Relaxed point defects in V3C2 (R-3c)

Each is one defect in a periodic cell, named by the atoms that it adds and removes. Nearby atoms may have rearranged, and its site needn't be the most stable one. Unless it was free, the lattice is the bulk crystal's, which may come from another functional.

Cu in place of one V atom (C32CuV47), relaxed in PBEsol:
80
Lattice="5.0237 8.7013 0 0 -17.4026 0 0 -29.0044 -9.136" pbc="T T T"
C 2.508 -39.162 -9.027
C 0.011 -34.801 -9.019
C 5.021 -34.812 -9.011
C 2.496 -30.434 -8.987
V 0.81 -39.21 -7.994
V 0.895 -36.255 -7.994
V 3.311 -34.858 -7.995
V 0.806 -33.296 -7.988
V 3.405 -31.896 -7.987
V 0.766 -30.499 -8.012
V 3.347 -28.909 -8.013
V 0.9 -27.556 -7.981
V 3.327 -26.126 -8.031
V 0.8 -24.603 -7.993
V 3.408 -23.208 -7.999
V 3.288 -20.244 -8.014
C 0 -37.712 -6.961
C 2.512 -33.351 -6.968
C 2.516 -24.65 -6.981
C 5.011 -20.321 -6.996
C 0.011 -31.887 -6.724
C 2.531 -27.564 -6.741
C 0.003 -23.208 -6.727
C 2.518 -18.849 -6.726
V 1.717 -31.963 -5.682
Cu 1.663 -29.004 -5.71
V 4.213 -27.59 -5.72
V 1.717 -26.046 -5.738
V 4.132 -24.648 -5.716
V 1.71 -23.256 -5.711
V 4.249 -21.679 -5.697
V 1.617 -20.303 -5.71
V 4.249 -18.927 -5.723
V 1.71 -17.35 -5.709
V 4.132 -15.958 -5.704
V 4.213 -13.016 -5.7
C 0.011 -26.122 -4.696
C 2.518 -21.757 -4.694
C 0.003 -17.399 -4.693
C 2.531 -13.043 -4.679
C 2.512 -24.657 -4.452
C 0 -20.297 -4.459
C 5.011 -20.285 -4.424
C 2.516 -15.957 -4.439
V 0.806 -24.713 -3.432
V 0.895 -21.754 -3.426
V 3.288 -20.362 -3.406
V 0.81 -18.799 -3.426
V 3.408 -17.399 -3.421
V 0.8 -16.003 -3.427
V 3.327 -14.48 -3.389
V 0.9 -13.05 -3.439
V 3.347 -11.697 -3.407
V 0.766 -10.108 -3.408
V 3.405 -8.71 -3.433
V 3.311 -5.748 -3.425
C 0.011 -23.208 -2.401
C 2.508 -18.847 -2.393
C 2.496 -10.172 -2.433
C 5.021 -5.794 -2.409
C 2.509 -13.064 -2.16
C 5.018 -8.704 -2.166
C 2.503 -4.349 -2.156
C 5.018 0 -2.159
V 4.116 -10.163 -1.155
V 1.712 -8.759 -1.155
V 1.697 -17.45 -1.141
V 1.608 -14.502 -1.142
V 4.217 -13.105 -1.14
V 1.697 -11.554 -1.143
V 4.212 -7.198 -1.148
V 1.615 -5.801 -1.142
V 4.212 -4.403 -1.136
V 1.712 -2.843 -1.129
V 4.116 -1.439 -1.129
V 4.217 1.503 -1.144
C 2.503 -7.253 -0.128
C 5.018 -2.898 -0.118
C 2.509 1.462 -0.124
C 5.018 5.801 -0.125

Cu in place of one C atom (C31CuV48), relaxed in PBEsol:
80
Lattice="5.0237 8.7013 0 0 -17.4026 0 0 -29.0044 -9.136" pbc="T T T"
C 2.457 -39.22 -9.042
C 0 -34.805 -9.049
C 4.996 -34.725 -9.042
C 2.595 -30.471 -9.042
V 0.734 -39.211 -8.001
V 0.828 -36.228 -7.96
V 3.309 -34.91 -7.97
V 0.818 -33.377 -7.96
V 3.448 -31.967 -8.001
Cu 0 -29.004 -8.036
V 3.279 -28.918 -7.97
V 3.377 -26.11 -7.96
V 0.841 -24.537 -8.001
V 3.459 -23.186 -7.97
V 1.082 -30.845 -7.916
V 1.053 -27.148 -7.916
V 2.889 -20.32 -7.916
C 2.538 -33.387 -6.95
C 4.983 -29.011 -6.95
C 2.527 -24.615 -6.95
C 0.004 -31.953 -6.666
C 2.551 -27.526 -6.666
C 0 -23.203 -6.712
C 2.468 -18.833 -6.666
V 1.717 -31.992 -5.672
V 1.636 -29.041 -5.727
V 4.228 -27.601 -5.676
V 1.729 -26.024 -5.672
V 4.125 -24.666 -5.676
V 1.7 -23.251 -5.683
V 4.174 -21.701 -5.727
V 1.578 -20.296 -5.672
V 4.237 -18.868 -5.727
V 1.694 -17.343 -5.676
V 4.132 -15.951 -5.683
V 4.215 -13.006 -5.683
C 0.005 -26.115 -4.688
C 2.518 -21.743 -4.688
C 2.5 -13.051 -4.688
C 0 -29.004 -4.564
C 0 -17.403 -4.625
C 2.513 -24.643 -4.413
C 2.52 -15.959 -4.413
C 5.014 -11.606 -4.413
V 0.798 -24.706 -3.419
V 0.902 -21.762 -3.419
V 3.332 -20.348 -3.446
V 0.785 -18.809 -3.369
V 3.409 -17.424 -3.421
V 0.826 -16.019 -3.369
V 3.324 -14.442 -3.419
V 0.885 -13.045 -3.446
V 3.3 -11.643 -3.421
V 0.807 -10.114 -3.446
V 3.413 -8.678 -3.369
V 3.338 -5.738 -3.421
C 0 -23.203 -2.405
C 2.509 -18.85 -2.399
C 2.516 -10.151 -2.399
C 5.022 -5.805 -2.399
C 2.518 -13.045 -2.181
C 2.515 -4.36 -2.181
C 5.014 0.002 -2.181
C 0 -17.403 -2.103
V 1.611 -14.474 -1.164
V 1.685 -11.557 -1.173
V 1.682 -8.77 -1.164
V 4.22 -4.382 -1.173
V 1.73 -2.859 -1.164
V 4.142 -1.463 -1.173
V 1.716 -17.449 -1.093
V 4.23 -13.097 -1.137
V 4.126 -10.164 -1.093
V 4.206 -7.192 -1.093
V 1.613 -5.816 -1.137
V 4.204 1.511 -1.137
C 0 -11.602 -0.157
C 2.457 -7.269 -0.098
C 0.043 -2.939 -0.098
C 2.523 1.507 -0.098
